Relaxed surfaces of Rb2PrCl5 (Pnma)

Miller indices refer to the conventional cell with roughly a = 13.2 Å, b = 9.0 Å, c = 8.2 Å. A slab's termination, or an adsorbate's site, needn't be the most stable one. Unless it was free, the lattice is the bulk crystal's, which may come from another functional.

A (112) slab (60 Cl, 12 Pr and 24 Rb atoms), relaxed in r2SCAN+rVV10 with the first 42 atoms held:
96
Lattice="15.7213 0 0 -5.5375 16.8013 0 0 0 28.0777" pbc="T T F"
Cl -0.895 11.983 11.646
Cl -4.351 14.862 11.916
Cl -1.41 6.357 11.973
Rb 11.102 5.775 12.12
Cl 8.183 7.619 12.097
Cl 2.001 1.351 12.429
Rb -0.918 3.195 12.406
Cl 11.594 2.613 12.553
Cl 8.997 10.909 12.61
Cl 5.764 1.224 12.946
Cl 0.769 8.82 12.942
Cl 5.542 13.789 12.881
Rb 5.787 10.474 13.025
Cl 1.778 14.294 13.049
Cl 12.059 8.755 13.093
Rb -3.764 11.979 13.331
Cl 1.652 4.799 13.537
Cl 6.083 4.962 13.562
Pr 3.888 3.125 13.706
Pr 0.981 11.61 13.66
Rb 8.633 2.651 13.842
Rb 6.643 16.678 14.235
Pr -1.426 7.718 14.418
Pr -4.334 16.203 14.372
Cl 9.192 14.367 14.516
Cl -2.098 14.529 14.541
Rb 3.318 7.35 14.747
Cl 13.498 5.035 15.029
Cl 3.217 10.573 14.985
Cl 15.049 1.304 15.132
Rb 9.488 8.855 15.053
Cl -1.214 10.508 15.136
Cl 9.734 5.54 15.197
Cl 6.279 8.42 15.467
Cl 3.682 16.716 15.525
Cl 3.091 1.176 15.649
Rb 0.473 16.133 15.672
Cl 7.093 11.71 15.98
Rb 4.174 13.554 15.957
Cl 0.964 12.971 16.104
Cl 3.905 4.466 16.162
Cl 0.45 7.346 16.432
Rb 9.573 4.938 8.009
Cl 9.623 1.654 8.148
Cl 6.262 4.453 8.379
Cl 7.352 7.638 8.817
Cl 12.491 3.617 9.344
Cl 10.907 7.642 9.417
Cl 5.667 15.229 9.362
Cl 1.48 15.036 9.458
Rb 6.834 1.562 9.721
Cl 10.959 11.314 9.72
Cl 6.858 11.181 9.767
Pr 11.411 1.256 10.167
Rb -2.228 9.348 10.239
Pr 8.952 9.519 10.211
Pr 6.346 5.809 10.766
Rb 1.723 6.395 10.787
Pr 3.611 14.222 10.937
Cl 4.069 4.014 10.977
Cl 8.565 4.102 10.995
Rb 8.444 13.784 11.005
Cl 13.777 0.244 11.14
Cl 2.88 11.546 11.41
Cl 4.474 7.709 11.543
Rb -1.148 15.251 11.46
Cl 9.286 0.153 11.72
Cl 11.531 2.354 16.443
Rb 0.749 3.956 16.497
Cl 12.415 7.841 16.591
Cl 10.819 11.596 16.589
Cl 6.957 2.203 16.885
Rb 6.853 5.471 16.971
Cl 6.696 15.209 17.09
Cl -4.552 15.317 17.115
Pr 11.611 5.117 17.276
Pr 8.919 13.536 17.293
Rb -2.059 12.899 17.4
Pr 6.23 9.815 17.834
Pr 9.353 1.258 17.909
Rb 1.582 10.254 17.9
Cl 4.149 8.122 18.308
Cl 8.305 8.106 18.337
Rb 13.966 0.921 18.354
Cl 13.99 4.197 18.482
Cl 9.408 4.003 18.637
Cl 4.423 11.761 18.694
Cl 2.77 15.673 18.739
Rb 11.026 9.655 19.211
Cl -1.433 10.385 19.239
Cl 8.081 11.54 19.218
Rb -1.115 7.273 19.318
Cl 11.563 6.534 19.634
Cl 8.962 14.8 19.723
Cl 11.164 0.888 19.934
Rb 5.636 14.465 20.099

A (012) slab (60 Cl, 12 Pr and 24 Rb atoms), relaxed in r2SCAN+rVV10 with the first 38 atoms held:
96
Lattice="12.927 0 0 0 19.6467 0 0 0 28.7605" pbc="T T F"
Cl 7.398 11.29 12.049
Rb 4.26 5.893 12.091
Cl 11.993 0.753 12.373
Cl 5.529 16.494 12.694
Rb 8.667 1.407 13.032
Cl 0.934 5.956 13.018
Rb 10.723 11.354 12.976
Pr 6.379 13.786 13.086
Cl 12.822 13.803 13.126
Cl 3.829 8.937 13.226
Cl 10.561 4.115 13.423
Cl 2.366 18.88 13.491
Cl 9.098 14.058 13.687
Cl 0.105 9.192 13.788
Pr 6.548 9.21 13.827
Rb 4.26 1.941 13.882
Rb 2.204 11.641 13.938
Cl 11.993 17.039 13.896
Cl 7.398 6.501 14.22
Cl 0.934 2.596 14.541
Rb 8.667 17.103 14.823
Rb 10.723 7.156 14.878
Cl 5.529 11.705 14.864
Pr 0.084 19.534 14.933
Cl 6.568 19.552 14.972
Cl 2.635 14.686 15.073
Cl 4.098 4.983 15.337
Cl 8.829 9.864 15.27
Cl 10.292 0.16 15.534
Cl 6.359 14.941 15.635
Cl 7.398 3.141 15.743
Rb 2.204 7.69 15.729
Pr 12.843 14.958 15.674
Rb 4.26 17.39 15.785
Cl 11.993 12.25 16.067
Cl 5.529 8.345 16.388
Rb 10.723 3.205 16.669
Cl 0.934 17.454 16.711
Cl 4.074 1.591 8.063
Rb 2.375 4.36 8.373
Cl 7.331 19.334 8.44
Cl 5.684 4.779 8.92
Cl 4.037 16.942 9.271
Rb 10.721 19.565 9.334
Cl 12.87 2.312 9.398
Pr 6.227 2.211 9.602
Cl 8.945 2.587 9.769
Cl 2.405 7.352 9.769
Cl 12.875 17.289 9.912
Rb 2.16 19.602 10.15
Cl 12.093 5.568 10.151
Rb 4.161 10.161 10.211
Pr 6.465 17.419 10.262
Cl 7.443 14.791 10.445
Cl 0.826 10.57 10.636
Rb 8.653 5.657 10.993
Rb 10.726 15.456 11.223
Pr 0.172 8.009 11.299
Cl 6.535 8.102 11.275
Cl 5.419 0.148 11.374
Cl 2.659 3.144 11.375
Cl 10.399 8.389 11.563
Cl 8.84 18.072 11.612
Cl 4.094 13.141 11.696
Rb 2.182 15.88 11.821
Pr 12.855 3.452 11.947
Cl 6.383 3.436 12.082
Cl 12.846 5.661 16.678
Pr 6.391 5.645 16.814
Rb 8.646 12.865 16.939
Cl 2.377 10.672 17.148
Cl 10.558 15.604 17.065
Cl 3.935 0.709 17.198
Cl 9.122 5.953 17.386
Cl 11.883 8.949 17.386
Cl 0.071 0.995 17.485
Pr 6.635 1.088 17.461
Rb 4.263 13.288 17.537
Rb 2.189 3.44 17.767
Cl 7.29 18.174 18.125
Cl 0.979 13.953 18.315
Pr 0.002 11.325 18.498
Rb 10.625 18.583 18.549
Cl 5.629 3.529 18.609
Rb 8.623 9.142 18.611
Cl 6.411 11.455 18.848
Cl 8.868 1.746 18.991
Cl 2.482 6.511 18.992
Pr 12.691 6.886 19.159
Cl 6.406 6.786 19.363
Rb 4.257 9.179 19.426
Cl 10.5 11.802 19.49
Cl 12.147 4.318 19.84
Cl 0.868 9.411 20.321
Rb 8.839 4.737 20.388
Cl 10.537 7.506 20.697
